Relaxed structures: Cmcm La3TaO7(110) on F-43m BeTe(111)B

2 cells of La3TaO7(110) on 8 of BeTe(111)B, with [001] along [10-1]; the film is strained by +3.0% and +2.6% in the plane and −2.2% along its normal. The learned potential PET-MAD placed the film on the substrate, for up to three pairs of terminations. DFT then relaxed up to 6 Å on each side of the interface, with the rest of the substrate held and the rest of the film rigid, and the same atoms of each slab alone.

The interface (56 Be, 36 La, 84 O, 12 Ta and 56 Te atoms), relaxed in r2SCAN+rVV10:
244
Lattice="7.983 0 0 0 13.827 0 0 0 53.76" pbc="T T F"
Te 0.004 0.136 7.04
Be 3.994 2.433 6.983
Te 1.883 3.387 7.038
Te 6.106 3.388 7.038
Be 2.116 5.693 6.982
Be 5.875 5.694 6.983
Te 3.995 7.049 7.04
Be 0.002 9.346 6.983
Te 2.115 10.302 7.038
Te 5.875 10.301 7.038
Be 1.883 12.607 6.983
Be 6.107 12.606 6.982
Te 0.005 6.91 7.098
Te 3.996 13.824 7.098
Be 2 3.457 9.496
Be 5.988 3.456 9.496
Be 3.995 6.91 9.497
Be 1.997 10.369 9.496
Be 5.992 10.371 9.496
Be 0.004 13.823 9.497
Be 3.995 -0.001 9.596
Be 0.004 6.913 9.596
Te 3.996 4.608 10.349
Te 0.004 11.521 10.349
Te 1.993 1.155 10.357
Te 5.999 1.155 10.357
Te 0.003 4.599 10.357
Te 2.007 8.068 10.357
Te 5.984 8.069 10.357
Te 3.994 11.513 10.357
Be 1.996 1.152 12.786
Be 5.987 1.152 12.786
Be 0 4.609 12.786
Be 3.991 4.609 12.786
Be 1.996 8.066 12.786
Be 5.987 8.066 12.786
Be 0 11.522 12.786
Be 3.991 11.522 12.786
Te 0 2.304 13.6
Te 3.991 2.304 13.6
Te 1.996 5.761 13.6
Te 5.987 5.761 13.6
Te 0 9.218 13.6
Te 3.991 9.218 13.6
Te 1.996 12.675 13.6
Te 5.987 12.675 13.6
Be 0 2.304 16.045
Be 3.991 2.304 16.045
Be 1.996 5.761 16.045
Be 5.987 5.761 16.045
Be 0 9.218 16.045
Be 3.991 9.218 16.045
Be 1.996 12.675 16.045
Be 5.987 12.675 16.045
Te 0 0 16.86
Te 3.991 0 16.86
Te 1.996 3.457 16.86
Te 5.987 3.457 16.86
Te 0 6.913 16.86
Te 3.991 6.913 16.86
Te 1.996 10.37 16.86
Te 5.987 10.37 16.86
Be 0 0 19.304
Be 3.991 0 19.304
Be 1.996 3.457 19.304
Be 5.987 3.457 19.304
Be 0 6.913 19.304
Be 3.991 6.913 19.304
Be 1.996 10.37 19.304
Be 5.987 10.37 19.304
Te 1.996 1.152 20.119
Te 5.987 1.152 20.119
Te 0 4.609 20.119
Te 3.991 4.609 20.119
Te 1.996 8.066 20.119
Te 5.987 8.066 20.119
Te 0 11.522 20.119
Te 3.991 11.522 20.119
Be 1.996 1.152 22.563
Be 5.987 1.152 22.563
Be 0 4.609 22.563
Be 3.991 4.609 22.563
Be 1.996 8.066 22.563
Be 5.987 8.066 22.563
Be 0 11.522 22.563
Be 3.991 11.522 22.563
Te 1.997 5.767 23.346
Te 0.004 2.308 23.377
Te 3.983 2.302 23.384
Te 5.976 5.761 23.363
Te 4.011 9.216 23.392
Te 7.982 9.22 23.368
Te 1.995 12.677 23.36
Te 5.985 12.674 23.386
Be 4.02 2.332 25.823
Be 7.979 2.268 25.814
Be 5.946 5.689 25.787
Be 1.967 5.828 25.758
Be 0.026 9.154 25.793
Be 4.013 9.223 25.836
Be 1.972 12.702 25.785
Be 6.005 12.667 25.824
Te 1.981 3.528 26.649
Te 7.914 6.865 26.626
Te 2.012 10.364 26.61
Te 6.007 3.423 26.668
Te 3.971 6.907 26.707
Te 6.066 10.38 26.725
Te 3.99 13.817 26.687
Te 7.965 13.816 26.688
La 1.707 7.978 29.134
La 1.922 1.009 29.19
Be 1.174 4.135 29.195
Be 7.024 10.637 29.183
La 3.898 11.407 29.22
La 4.293 4.528 29.252
O 0.027 9.549 29.493
O 0.597 2.839 29.602
O 3.676 2.446 29.822
O 1.889 5.306 29.849
O 3.492 9.305 29.789
O 1.988 12.475 29.947
O 6.212 11.569 30.092
O 6.216 4.998 30.262
O 1.699 7.582 31.48
O 4.059 12.759 31.535
O 1.746 0.728 31.587
O 3.995 5.932 31.582
O 6.288 0.572 31.779
La 7.811 2.657 31.784
La 7.878 9.567 31.849
Ta 1.936 12.533 31.924
La 4.036 1.812 32.03
Ta 1.957 5.595 31.983
Ta 5.924 5.665 32.03
O 6.259 7.565 31.96
La 4.02 8.724 31.998
Ta 5.931 12.508 31.979
O 0.018 12.264 32.211
O 2.188 3.712 32.311
O 0.028 5.389 32.295
O 2.189 10.62 32.272
O 5.704 3.599 32.489
O 5.749 10.505 32.505
O 2.233 6.016 33.827
O 2.243 12.927 33.819
O 5.764 12.749 33.889
O 5.763 5.797 34.004
O 0.019 2.294 34.061
O 0.036 9.219 34.109
O 3.924 2.053 34.32
O 3.91 8.966 34.289
La 7.954 6.876 34.559
La 7.954 13.789 34.559
La 1.97 3.429 34.989
La 5.964 3.422 34.993
La 1.97 10.342 34.989
La 5.964 10.336 34.993
La 3.966 6.892 35.422
La 3.966 13.805 35.422
O 7.961 4.765 35.617
O 7.961 11.679 35.617
O 3.976 4.567 35.902
O 3.976 11.48 35.902
O 1.73 0.925 36.106
O 6.185 0.916 36.105
O 1.73 7.839 36.106
O 6.185 7.83 36.105
O 3.966 1.492 37.694
O 1.758 3.232 37.679
O 6.202 3.226 37.674
O 3.966 8.405 37.694
O 1.758 10.146 37.679
O 6.202 10.139 37.674
La 7.959 5.155 37.902
La 7.959 12.068 37.902
Ta 1.971 1.266 38.042
Ta 5.963 1.265 38.042
Ta 1.971 8.18 38.042
Ta 5.963 8.178 38.042
La 3.97 4.292 38.183
La 3.97 11.205 38.183
O 7.956 1.025 38.386
O 2.188 6.214 38.4
O 5.723 6.219 38.406
O 7.956 7.938 38.386
O 2.188 13.127 38.4
O 5.723 13.133 38.406
O 2.205 1.606 39.978
O 5.736 1.624 39.976
O 2.205 8.519 39.978
O 5.736 8.538 39.976
O 7.955 4.879 40.184
O 7.955 11.792 40.184
O 3.965 4.682 40.467
O 3.965 11.595 40.467
La 7.954 2.556 40.665
La 7.954 9.47 40.665
La 1.97 6.023 41.095
La 5.964 6.016 41.099
La 1.97 12.936 41.095
La 5.964 12.93 41.099
La 3.966 2.572 41.528
La 3.966 9.486 41.528
O 7.961 0.446 41.724
O 7.961 7.359 41.724
O 4.023 0.181 42.053
O 6.157 3.552 42.148
O 1.827 3.783 42.117
O 4.023 7.095 42.053
O 6.157 10.466 42.148
O 1.827 10.696 42.117
O 2.324 1.796 43.936
O 4.017 4.123 43.872
O 6.315 5.736 43.912
O 2.324 8.71 43.936
O 4.017 11.037 43.872
O 6.315 12.65 43.912
La 0.021 0.835 44.025
La 0.021 7.749 44.025
Ta 2.068 3.683 44.109
Ta 6.009 3.813 44.068
Ta 2.068 10.597 44.109
Ta 6.009 10.726 44.068
O 0.02 3.399 44.239
O 1.558 5.766 44.176
O 0.02 10.313 44.239
O 1.558 12.68 44.176
O 5.694 1.851 44.401
La 3.879 6.778 44.399
O 5.694 8.764 44.401
La 3.879 13.691 44.399
O 2.032 3.855 46
O 2.032 10.768 46
O 6.122 3.974 46.084
O 6.122 10.888 46.084
La 0.162 5.115 46.204
La 0.162 12.028 46.204
O 7.595 0.408 46.345
O 7.595 7.321 46.345
O 4.183 0.452 46.53
O 4.183 7.366 46.53
La 5.773 1.718 46.838
La 5.773 8.632 46.838

The strained slab of Cmcm La3TaO7(110) alone (36 La, 84 O and 12 Ta atoms), relaxed in r2SCAN+rVV10:
132
Lattice="7.983 0 0 0 13.827 0 0 0 30.72" pbc="T T F"
La 1.775 0.803 6.554
La 1.776 7.718 6.554
O 0.172 2.076 6.847
O 0.172 8.99 6.847
O 3.616 2.118 7.025
O 3.616 9.033 7.025
La 4.117 4.323 7.186
La 4.119 11.237 7.185
O 2.122 5.484 7.305
O 2.123 12.396 7.306
O 6.023 5.51 7.415
O 6.025 12.425 7.415
O 1.706 0.676 8.977
La 7.883 2.655 8.999
O 1.706 7.59 8.976
La 7.883 9.568 8.999
O 4.018 6.029 9.154
O 4.018 12.943 9.154
O 5.585 3.658 9.304
Ta 1.994 5.62 9.33
Ta 6.036 5.727 9.308
O 5.585 10.572 9.303
Ta 1.995 12.533 9.33
Ta 6.037 12.641 9.308
La 4.032 1.674 9.35
O 2.343 3.707 9.43
La 4.031 8.588 9.35
O 2.343 10.62 9.433
O 6.331 0.704 9.463
O 0.034 5.303 9.533
O 6.331 7.617 9.462
O 0.034 12.217 9.533
O 2.174 5.878 11.245
O 2.174 12.791 11.245
O 0.04 2.342 11.349
O 5.821 5.662 11.306
O 0.04 9.255 11.349
O 5.821 12.575 11.306
O 3.949 2.049 11.621
O 3.95 8.962 11.621
La 7.957 6.866 11.878
La 7.957 13.78 11.878
La 1.974 3.419 12.308
La 5.967 3.413 12.312
La 1.974 10.332 12.308
La 5.967 10.326 12.312
La 3.97 6.882 12.741
La 3.97 13.795 12.741
O 7.965 4.755 12.937
O 7.965 11.669 12.937
O 3.98 4.557 13.222
O 3.98 11.471 13.222
O 1.734 0.915 13.426
O 6.188 0.906 13.424
O 1.734 7.829 13.426
O 6.188 7.82 13.424
O 3.97 1.482 15.013
O 1.761 3.222 14.998
O 6.206 3.216 14.993
O 3.97 8.395 15.013
O 1.761 10.136 14.998
O 6.206 10.129 14.993
La 7.962 5.145 15.221
La 7.962 12.058 15.221
Ta 1.975 1.257 15.361
Ta 5.966 1.255 15.362
Ta 1.975 8.17 15.361
Ta 5.966 8.169 15.362
La 3.974 4.282 15.502
La 3.974 11.196 15.502
O 7.96 1.015 15.705
O 2.192 6.204 15.719
O 5.727 6.209 15.725
O 7.96 7.928 15.705
O 2.192 13.117 15.719
O 5.727 13.123 15.725
O 2.209 1.596 17.297
O 5.74 1.615 17.296
O 2.209 8.51 17.297
O 5.74 8.528 17.296
O 7.958 4.869 17.503
O 7.958 11.782 17.503
O 3.969 4.672 17.787
O 3.969 11.585 17.787
La 7.957 2.547 17.985
La 7.957 9.46 17.985
La 1.974 6.013 18.414
La 5.967 6.007 18.419
La 1.974 12.926 18.414
La 5.967 12.92 18.419
La 3.97 2.563 18.848
La 3.97 9.476 18.848
O 7.965 0.436 19.043
O 7.965 7.349 19.043
O 4.027 0.172 19.373
O 1.831 3.773 19.437
O 4.027 7.085 19.373
O 1.831 10.687 19.437
O 6.16 3.542 19.467
O 6.16 10.456 19.467
O 4.021 4.113 21.191
O 6.319 5.727 21.231
O 4.021 11.027 21.191
O 6.319 12.64 21.231
La 0.025 0.825 21.345
O 2.328 1.787 21.255
La 0.025 7.739 21.345
O 2.328 8.7 21.255
Ta 2.072 3.673 21.428
Ta 6.012 3.803 21.387
Ta 2.072 10.587 21.428
Ta 6.012 10.717 21.387
O 1.562 5.756 21.496
O 1.562 12.67 21.496
O 0.024 3.389 21.558
O 0.024 10.303 21.558
O 5.697 1.841 21.72
La 3.883 6.768 21.719
O 5.697 8.755 21.72
La 3.883 13.681 21.719
O 2.035 3.845 23.319
O 2.035 10.759 23.319
O 6.126 3.965 23.403
O 6.126 10.878 23.403
La 0.166 5.105 23.523
La 0.166 12.018 23.523
O 7.599 0.398 23.664
O 7.599 7.311 23.664
O 4.186 0.442 23.85
O 4.186 7.356 23.85
La 5.777 1.708 24.157
La 5.777 8.622 24.157

The interface (56 Be, 36 La, 84 O, 12 Ta and 56 Te atoms), relaxed in r2SCAN+rVV10:
244
Lattice="7.983 0 0 0 13.827 0 0 0 56" pbc="T T F"
Te 0.004 0.136 7.44
Be 3.994 2.433 7.383
Te 1.883 3.387 7.438
Te 6.106 3.388 7.438
Be 2.116 5.693 7.383
Be 5.875 5.694 7.383
Te 3.995 7.049 7.44
Be 0.002 9.346 7.383
Te 2.115 10.302 7.438
Te 5.875 10.301 7.438
Be 1.883 12.607 7.383
Be 6.107 12.606 7.383
Te 0.005 6.91 7.498
Te 3.996 13.824 7.498
Be 2 3.457 9.896
Be 5.988 3.456 9.896
Be 3.995 6.91 9.897
Be 1.997 10.369 9.896
Be 5.992 10.371 9.896
Be 0.004 13.823 9.897
Be 3.995 -0.001 9.996
Be 0.004 6.913 9.996
Te 3.996 4.608 10.75
Te 0.004 11.521 10.75
Te 1.993 1.155 10.757
Te 5.999 1.155 10.758
Te 0.003 4.599 10.758
Te 2.007 8.068 10.758
Te 5.984 8.069 10.757
Te 3.994 11.513 10.758
Be 1.996 1.152 13.186
Be 5.987 1.152 13.186
Be 0 4.609 13.186
Be 3.991 4.609 13.186
Be 1.996 8.066 13.186
Be 5.987 8.066 13.186
Be 0 11.522 13.186
Be 3.991 11.522 13.186
Te 0 2.304 14.001
Te 3.991 2.304 14.001
Te 1.996 5.761 14.001
Te 5.987 5.761 14.001
Te 0 9.218 14.001
Te 3.991 9.218 14.001
Te 1.996 12.675 14.001
Te 5.987 12.675 14.001
Be 0 2.304 16.445
Be 3.991 2.304 16.445
Be 1.996 5.761 16.445
Be 5.987 5.761 16.445
Be 0 9.218 16.445
Be 3.991 9.218 16.445
Be 1.996 12.675 16.445
Be 5.987 12.675 16.445
Te 0 0 17.26
Te 3.991 0 17.26
Te 1.996 3.457 17.26
Te 5.987 3.457 17.26
Te 0 6.913 17.26
Te 3.991 6.913 17.26
Te 1.996 10.37 17.26
Te 5.987 10.37 17.26
Be 0 0 19.704
Be 3.991 0 19.704
Be 1.996 3.457 19.704
Be 5.987 3.457 19.704
Be 0 6.913 19.704
Be 3.991 6.913 19.704
Be 1.996 10.37 19.704
Be 5.987 10.37 19.704
Te 1.996 1.152 20.519
Te 5.987 1.152 20.519
Te 0 4.609 20.519
Te 3.991 4.609 20.519
Te 1.996 8.066 20.519
Te 5.987 8.066 20.519
Te 0 11.522 20.519
Te 3.991 11.522 20.519
Be 1.996 1.152 22.963
Be 5.987 1.152 22.963
Be 0 4.609 22.963
Be 3.991 4.609 22.963
Be 1.996 8.066 22.963
Be 5.987 8.066 22.963
Be 0 11.522 22.963
Be 3.991 11.522 22.963
Te 3.995 2.308 23.761
Te 7.979 2.299 23.806
Te 1.991 5.765 23.773
Te 5.998 5.766 23.755
Te 3.995 9.222 23.761
Te 7.979 9.213 23.807
Te 1.991 12.678 23.773
Te 5.998 12.68 23.754
Be 4.011 2.435 26.173
Be 1.959 5.746 26.202
Be 6.065 5.799 26.163
Be 4.01 9.348 26.173
Be 1.958 12.659 26.202
Be 6.065 12.712 26.163
Be 0.095 2.253 26.26
Be 0.095 9.167 26.26
Te 4.004 0.045 27
Te 4.004 6.958 27.001
Te 2.01 3.453 27.085
Te 6.019 3.481 27.08
Te 2.01 10.367 27.086
Te 6.018 10.395 27.081
Te 0.012 6.905 27.203
Te 0.012 13.818 27.202
Be 4.841 5.173 28.432
Be 4.837 12.087 28.432
O 4.079 4.764 29.566
O 4.074 11.679 29.565
La 1.947 5.513 29.989
La 1.94 12.422 29.991
La 3.997 2.423 30.068
La 4 9.339 30.072
O 3.171 0.368 30.663
O 3.179 7.282 30.665
O 1.914 3.304 30.817
O 1.914 10.215 30.819
O 6.018 2.617 31.102
O 6.022 9.543 31.099
O 1.563 5.494 32.333
O 1.565 12.406 32.336
O 3.907 3.808 32.504
O 6.188 5.432 32.545
O 3.908 10.721 32.504
O 6.188 12.349 32.548
La 7.736 0.618 32.6
La 7.739 7.53 32.6
Ta 1.845 3.487 32.788
Ta 5.822 3.546 32.791
La 3.917 6.629 32.811
Ta 1.847 10.399 32.79
Ta 5.825 10.462 32.791
La 3.913 13.546 32.81
O 7.892 3.253 33.075
O 7.893 10.167 33.078
O 2.037 1.582 33.164
O 2.037 8.494 33.166
O 5.653 1.44 33.365
O 5.654 8.352 33.357
O 5.683 3.739 34.75
O 2.111 3.906 34.675
O 2.111 10.817 34.677
O 7.892 0.214 34.759
O 7.891 7.127 34.759
O 5.684 10.65 34.75
O 3.798 6.857 35.08
O 3.795 13.77 35.079
La 7.849 4.777 35.347
La 7.849 11.69 35.347
La 1.865 1.329 35.777
La 5.859 1.323 35.781
La 1.865 8.243 35.777
La 5.859 8.237 35.781
La 3.862 4.793 36.21
La 3.862 11.706 36.21
O 7.856 2.666 36.406
O 7.856 9.579 36.406
O 3.871 2.468 36.691
O 3.871 9.381 36.691
O 1.625 5.74 36.895
O 6.08 5.73 36.893
O 6.08 12.644 36.893
O 1.625 12.653 36.895
O 1.653 1.133 38.467
O 6.098 1.127 38.462
O 3.862 6.306 38.482
O 1.653 8.047 38.467
O 6.098 8.04 38.462
O 3.862 13.219 38.482
La 7.854 3.055 38.691
La 7.854 9.969 38.691
Ta 1.866 6.081 38.83
Ta 5.858 6.079 38.831
Ta 1.866 12.994 38.83
Ta 5.858 12.993 38.831
La 3.865 2.193 38.971
La 3.865 9.106 38.971
O 2.083 4.114 39.188
O 5.618 4.12 39.194
O 7.852 5.839 39.174
O 2.083 11.028 39.188
O 5.618 11.033 39.194
O 7.852 12.752 39.174
O 2.101 6.42 40.767
O 5.631 6.439 40.765
O 2.101 13.334 40.767
O 5.631 13.352 40.765
O 7.85 2.779 40.972
O 7.85 9.693 40.972
O 3.861 2.582 41.256
O 3.861 9.496 41.256
La 7.849 0.457 41.454
La 7.849 7.371 41.454
La 1.865 3.923 41.884
La 5.859 3.917 41.888
La 1.865 10.837 41.884
La 5.859 10.831 41.888
La 3.862 0.473 42.317
La 3.862 7.387 42.317
O 7.856 5.26 42.512
O 7.856 12.173 42.512
O 6.106 1.397 42.924
O 1.67 1.507 42.909
O 3.903 5.027 42.908
O 6.106 8.311 42.924
O 1.67 8.421 42.909
O 3.903 11.941 42.908
O 1.678 3.787 44.401
O 1.678 10.7 44.401
O 3.906 2.004 44.508
O 6.074 3.696 44.454
O 3.906 8.917 44.508
O 6.074 10.61 44.454
Ta 5.853 1.745 44.831
La 7.911 5.484 44.845
Ta 5.853 8.658 44.831
La 7.911 12.397 44.845
Ta 1.886 1.67 44.882
Ta 1.886 8.584 44.882
La 3.815 4.634 45.054
O 2.23 6.692 45.067
La 3.815 11.548 45.054
O 2.23 13.606 45.067
O 7.9 1.425 45.22
O 7.9 8.338 45.22
O 5.581 6.703 45.254
O 5.581 13.617 45.254
O 2.09 2.392 46.634
O 2.09 9.306 46.634
O 5.763 2.085 46.748
O 5.763 8.999 46.748
O 7.278 5.051 47.102
O 7.278 11.965 47.102
La 7.941 2.78 47.465
La 7.941 9.693 47.465
La 5.975 6.802 47.742
La 5.975 13.715 47.742
O 7.412 1.031 48.708
O 7.412 7.945 48.708

The strained slab of Cmcm La3TaO7(110) alone (36 La, 84 O and 12 Ta atoms), relaxed in r2SCAN+rVV10:
132
Lattice="7.983 0 0 0 13.827 0 0 0 33.6" pbc="T T F"
O 3.445 4.217 6.888
O 3.444 11.131 6.888
La 1.988 5.35 7.865
La 1.988 12.263 7.865
La 3.968 2.455 8.154
La 3.968 9.369 8.153
O 3.319 0.192 8.479
O 3.319 7.106 8.478
O 1.806 3.18 8.854
O 1.806 10.093 8.854
O 6.101 2.789 9.013
O 6.101 9.703 9.013
O 1.626 5.463 10.339
O 1.626 12.376 10.339
O 3.932 3.832 10.398
O 3.932 10.745 10.397
La 7.798 0.603 10.582
O 6.237 5.459 10.553
La 7.798 7.516 10.583
O 6.237 12.373 10.553
Ta 1.862 3.496 10.788
Ta 5.876 3.567 10.75
La 3.923 6.639 10.755
Ta 1.863 10.41 10.788
Ta 5.876 10.48 10.75
La 3.923 13.552 10.755
O 2.097 1.558 11.137
O 7.919 3.255 11.108
O 2.097 8.471 11.137
O 7.919 10.168 11.108
O 5.682 1.465 11.251
O 5.682 8.378 11.251
O 7.913 0.217 12.732
O 5.687 3.731 12.719
O 2.14 3.854 12.687
O 7.913 7.13 12.732
O 5.687 10.645 12.719
O 2.14 10.768 12.687
O 3.838 6.851 13.037
O 3.838 13.764 13.037
La 7.873 4.773 13.318
La 7.873 11.687 13.318
La 1.889 1.326 13.748
La 1.889 8.239 13.748
La 5.883 1.32 13.752
La 5.883 8.233 13.752
La 3.885 4.789 14.181
La 3.885 11.703 14.181
O 7.88 2.663 14.376
O 7.88 9.576 14.376
O 3.895 2.464 14.661
O 3.895 9.378 14.661
O 1.649 5.736 14.865
O 6.104 5.727 14.864
O 1.649 12.65 14.865
O 6.104 12.64 14.864
O 1.677 1.13 16.438
O 6.121 1.123 16.433
O 1.677 8.043 16.438
O 6.121 8.037 16.433
O 3.885 6.302 16.452
O 3.885 13.216 16.452
La 7.878 3.052 16.661
La 7.878 9.965 16.661
Ta 1.89 6.077 16.801
Ta 5.882 6.076 16.801
Ta 1.89 12.991 16.801
Ta 5.882 12.989 16.801
La 3.889 2.189 16.942
La 3.889 9.103 16.942
O 7.875 5.836 17.145
O 7.875 12.749 17.145
O 2.107 4.111 17.159
O 5.642 4.117 17.165
O 2.107 11.024 17.159
O 5.642 11.03 17.165
O 2.124 6.417 18.737
O 5.655 6.435 18.735
O 2.124 13.33 18.737
O 5.655 13.349 18.735
O 7.874 2.776 18.943
O 7.874 9.69 18.943
O 3.884 2.579 19.226
O 3.884 9.492 19.226
La 7.873 0.454 19.424
La 7.873 7.367 19.424
La 1.889 3.92 19.854
La 5.883 3.914 19.858
La 1.889 10.834 19.854
La 5.883 10.827 19.858
La 3.885 0.47 20.287
La 3.885 7.383 20.287
O 7.88 5.257 20.483
O 7.88 12.17 20.483
O 6.13 1.394 20.894
O 1.694 1.504 20.879
O 3.927 5.024 20.879
O 6.13 8.307 20.894
O 1.694 8.417 20.879
O 3.927 11.938 20.879
O 6.098 3.693 22.424
O 1.702 3.783 22.371
O 6.098 10.606 22.424
O 1.702 10.697 22.371
O 3.929 2.001 22.478
O 3.929 8.914 22.478
Ta 5.877 1.741 22.802
La 7.935 5.48 22.816
Ta 5.877 8.655 22.802
La 7.935 12.394 22.816
Ta 1.91 1.667 22.852
Ta 1.91 8.58 22.852
La 3.838 4.631 23.025
O 2.253 6.689 23.037
La 3.838 11.544 23.025
O 2.253 13.602 23.037
O 7.924 1.422 23.191
O 5.605 6.7 23.225
O 7.924 8.335 23.191
O 5.605 13.613 23.225
O 2.113 2.389 24.605
O 2.113 9.302 24.605
O 5.786 2.082 24.718
O 5.786 8.995 24.718
O 7.302 5.048 25.072
O 7.302 11.961 25.072
La 7.965 2.776 25.436
La 7.965 9.69 25.436
La 5.999 6.798 25.713
La 5.999 13.712 25.713
O 7.435 1.028 26.678
O 7.435 7.941 26.678

The interface (56 Be, 36 La, 84 O, 12 Ta and 56 Te atoms), relaxed in r2SCAN+rVV10:
244
Lattice="7.983 0 0 0 13.827 0 0 0 56" pbc="T T F"
Be 3.994 2.433 6.746
Be 2.116 5.693 6.745
Be 5.875 5.694 6.746
Be 0.002 9.346 6.746
Be 1.883 12.607 6.746
Be 6.107 12.606 6.745
Te 0.004 0.136 6.803
Te 1.883 3.387 6.801
Te 6.106 3.388 6.801
Te 3.995 7.049 6.803
Te 2.115 10.302 6.801
Te 5.875 10.301 6.801
Te 0.005 6.91 6.861
Te 3.996 13.824 6.861
Be 2 3.457 9.259
Be 5.988 3.456 9.259
Be 3.995 6.91 9.26
Be 1.997 10.369 9.259
Be 5.992 10.371 9.259
Be 0.004 13.823 9.26
Be 3.995 -0.001 9.359
Be 0.004 6.913 9.359
Te 1.993 1.155 10.12
Te 5.999 1.155 10.12
Te 0.003 4.599 10.12
Te 3.996 4.608 10.112
Te 2.007 8.068 10.12
Te 5.984 8.069 10.12
Te 0.004 11.521 10.112
Te 3.994 11.513 10.12
Be 1.996 1.152 12.549
Be 5.987 1.152 12.549
Be 0 4.609 12.549
Be 3.991 4.609 12.549
Be 1.996 8.066 12.549
Be 5.987 8.066 12.549
Be 0 11.522 12.549
Be 3.991 11.522 12.549
Te 0 2.304 13.363
Te 3.991 2.304 13.363
Te 1.996 5.761 13.363
Te 5.987 5.761 13.363
Te 0 9.218 13.363
Te 3.991 9.218 13.363
Te 1.996 12.675 13.363
Te 5.987 12.675 13.363
Be 0 2.304 15.808
Be 3.991 2.304 15.808
Be 1.996 5.761 15.808
Be 5.987 5.761 15.808
Be 0 9.218 15.808
Be 3.991 9.218 15.808
Be 1.996 12.675 15.808
Be 5.987 12.675 15.808
Te 0 0 16.622
Te 3.991 0 16.622
Te 1.996 3.457 16.622
Te 5.987 3.457 16.622
Te 0 6.913 16.622
Te 3.991 6.913 16.622
Te 1.996 10.37 16.622
Te 5.987 10.37 16.622
Be 0 0 19.067
Be 3.991 0 19.067
Be 1.996 3.457 19.067
Be 5.987 3.457 19.067
Be 0 6.913 19.067
Be 3.991 6.913 19.067
Be 1.996 10.37 19.067
Be 5.987 10.37 19.067
Te 1.996 1.152 19.881
Te 5.987 1.152 19.881
Te 0 4.609 19.881
Te 3.991 4.609 19.881
Te 1.996 8.066 19.881
Te 5.987 8.066 19.881
Te 0 11.522 19.881
Te 3.991 11.522 19.881
Be 1.996 1.152 22.326
Be 5.987 1.152 22.326
Be 0 4.609 22.326
Be 3.991 4.609 22.326
Be 1.996 8.066 22.326
Be 5.987 8.066 22.326
Be 0 11.522 22.326
Be 3.991 11.522 22.326
Te 0 2.314 23.061
Te 5.975 5.763 23.133
Te 0 9.227 23.062
Te 5.973 12.677 23.134
Te 3.977 2.299 23.18
Te 1.998 5.756 23.169
Te 3.977 9.213 23.179
Te 1.998 12.669 23.169
Be 7.942 2.356 25.407
Be 7.941 9.27 25.409
Be 3.93 2.187 25.649
Be 2.036 5.788 25.63
Be 5.897 5.818 25.568
Be 3.931 9.1 25.648
Be 2.032 12.699 25.631
Be 5.89 12.734 25.571
Te 7.933 0.022 26.324
Te 7.938 6.937 26.326
Te 5.915 3.481 26.427
Te 5.914 10.396 26.427
Te 1.922 3.452 26.545
Te 1.921 10.363 26.547
Te 3.974 6.881 26.613
Te 3.964 13.797 26.619
Be 7.695 2.312 27.609
Be 7.689 9.227 27.613
O 7.796 2.023 29.033
O 7.783 8.941 29.039
La 7.49 6.7 29.738
La 7.492 13.614 29.737
La 1.485 2.878 30.235
La 1.481 9.791 30.235
O 0.265 4.696 30.557
O 0.265 11.61 30.558
O 1.233 0.702 31.093
O 1.232 7.615 31.092
O 6.06 0.046 31.408
O 6.059 6.959 31.408
O 1.492 2.91 32.626
O 1.491 9.824 32.626
O 3.651 1.244 32.744
O 3.651 8.158 32.744
La 7.53 4.832 32.847
La 7.529 11.746 32.847
O 5.896 2.822 32.868
O 5.895 9.735 32.869
Ta 1.618 0.868 33.058
Ta 5.523 0.919 33.069
La 3.699 4.108 33.128
Ta 1.618 7.782 33.057
Ta 5.522 7.832 33.069
La 3.699 11.021 33.127
O 1.895 5.86 33.345
O 1.895 12.773 33.346
O 7.685 0.694 33.463
O 7.685 7.607 33.463
O 5.361 5.755 33.611
O 5.361 12.669 33.611
O 5.418 1.085 35.026
O 1.88 1.208 34.97
O 5.418 7.999 35.026
O 1.88 8.122 34.97
O 7.686 4.47 35.106
O 7.686 11.383 35.106
O 3.589 4.181 35.298
O 3.589 11.094 35.298
La 7.617 2.113 35.624
La 7.617 9.026 35.624
La 1.634 5.579 36.054
La 5.627 5.573 36.058
La 1.634 12.492 36.054
La 5.627 12.486 36.058
La 3.63 2.129 36.487
La 3.63 9.042 36.487
O 7.625 0.002 36.683
O 7.625 6.915 36.683
O 3.639 6.717 36.968
O 3.639 13.631 36.968
O 1.393 3.076 37.172
O 5.848 3.066 37.17
O 1.393 9.989 37.172
O 5.848 9.98 37.17
O 1.421 5.383 38.744
O 5.866 5.376 38.739
O 1.421 12.296 38.744
O 5.866 12.29 38.739
O 3.63 3.642 38.759
O 3.63 10.556 38.759
La 7.622 0.392 38.967
La 7.622 7.305 38.967
Ta 1.635 3.417 39.107
Ta 5.626 3.415 39.108
Ta 1.635 10.33 39.107
Ta 5.626 10.329 39.108
La 3.633 6.442 39.248
La 3.633 13.356 39.248
O 1.852 1.45 39.465
O 5.386 1.456 39.471
O 7.62 3.175 39.451
O 1.852 8.364 39.465
O 5.386 8.37 39.471
O 7.62 10.089 39.451
O 1.869 3.756 41.043
O 5.4 3.775 41.041
O 1.869 10.67 41.043
O 5.4 10.688 41.041
O 7.618 0.116 41.249
O 7.618 7.029 41.249
O 3.629 6.832 41.533
O 3.629 13.746 41.533
La 7.617 4.707 41.731
La 7.617 11.62 41.731
La 1.634 1.26 42.16
La 5.627 1.253 42.165
La 1.634 8.173 42.16
La 5.627 8.167 42.165
La 3.63 4.723 42.594
La 3.63 11.636 42.594
O 7.625 2.596 42.789
O 7.625 9.51 42.789
O 3.698 2.36 43.127
O 3.698 9.274 43.127
O 5.872 5.634 43.211
O 1.436 5.759 43.173
O 5.872 12.547 43.211
O 1.436 12.672 43.173
O 1.368 1.073 44.666
O 3.694 6.15 44.729
O 1.368 7.986 44.666
O 3.694 13.064 44.729
O 5.923 0.986 44.818
O 5.923 7.899 44.818
La 7.679 2.759 45.011
La 7.679 9.672 45.011
Ta 1.537 5.894 45.136
Ta 5.612 5.955 45.127
Ta 1.537 12.807 45.136
Ta 5.612 12.869 45.127
O 1.919 3.991 45.292
O 1.919 10.905 45.292
La 3.563 2.026 45.378
O 7.644 5.507 45.416
La 3.563 8.94 45.378
O 7.644 12.421 45.416
O 5.45 3.934 45.539
O 5.45 10.848 45.539
O 2.046 6.616 46.865
O 2.046 13.53 46.865
O 5.251 6.199 47.053
O 5.251 13.112 47.053
O 4.194 2.183 47.731
O 4.194 9.097 47.731
La 5.425 4.016 48.045
La 5.425 10.93 48.045
La 3.549 0.051 48.447
La 3.549 6.964 48.447
O 4.221 5.096 49.384
O 4.221 12.01 49.384
